Relaxed surfaces of AlGaBi2 (I-42d)

Miller indices refer to the conventional cell with roughly a = 6.3 Å, c = 12.6 Å. A slab's termination, or an adsorbate's site, needn't be the most stable one. Unless it was free, the lattice is the bulk crystal's, which may come from another functional.

A (116) slab (12 Al, 24 Bi and 12 Ga atoms), relaxed in r2SCAN+rVV10 with the first 20 atoms held:
48
Lattice="8.9553 0 0 0 14.8504 0 0 0 25.9146" pbc="T T F"
Al 0 6.75 11.048
Ga 4.478 6.75 11.048
Al 2.239 14.175 11.048
Ga 6.716 14.175 11.048
Bi 2.231 2.032 11.522
Bi 6.724 2.018 11.529
Bi 4.47 9.443 11.529
Bi 0.008 9.457 11.522
Ga 0 2.7 12.957
Al 4.478 2.7 12.957
Ga 2.239 10.125 12.957
Al 6.716 10.125 12.957
Bi 4.485 5.407 13.431
Bi 8.948 5.393 13.438
Bi 2.247 12.818 13.438
Bi 6.709 12.832 13.431
Al 2.239 6.074 14.866
Ga 6.716 6.074 14.866
Al 0 13.5 14.866
Ga 4.478 13.5 14.866
Bi 8.951 2.881 7.333
Bi 4.461 2.887 7.381
Bi 2.205 8.235 7.469
Bi 6.722 8.23 7.479
Ga 4.468 0.517 8.462
Al 8.943 0.663 8.733
Al 4.459 9.094 8.842
Ga 8.945 9.175 8.811
Ga 2.209 3.286 9.027
Al 6.73 3.282 9.021
Bi 2.253 6.048 9.627
Bi 6.702 6.047 9.637
Bi 4.483 13.063 9.692
Bi 8.953 13.066 9.686
Bi 4.39 1.312 15.211
Ga 8.906 10.768 15.242
Bi 0.027 1.425 15.314
Bi 2.099 8.879 15.466
Bi 6.77 8.868 15.472
Al 4.436 10.204 16.055
Al 6.599 2.072 16.621
Ga 2.303 1.979 16.889
Bi 2.911 4.683 17.315
Bi 6.03 4.736 17.292
Bi 4.513 12.617 17.504
Al 2.187 14.325 17.48
Ga 6.813 14.467 17.516
Bi 8.93 12.663 17.628
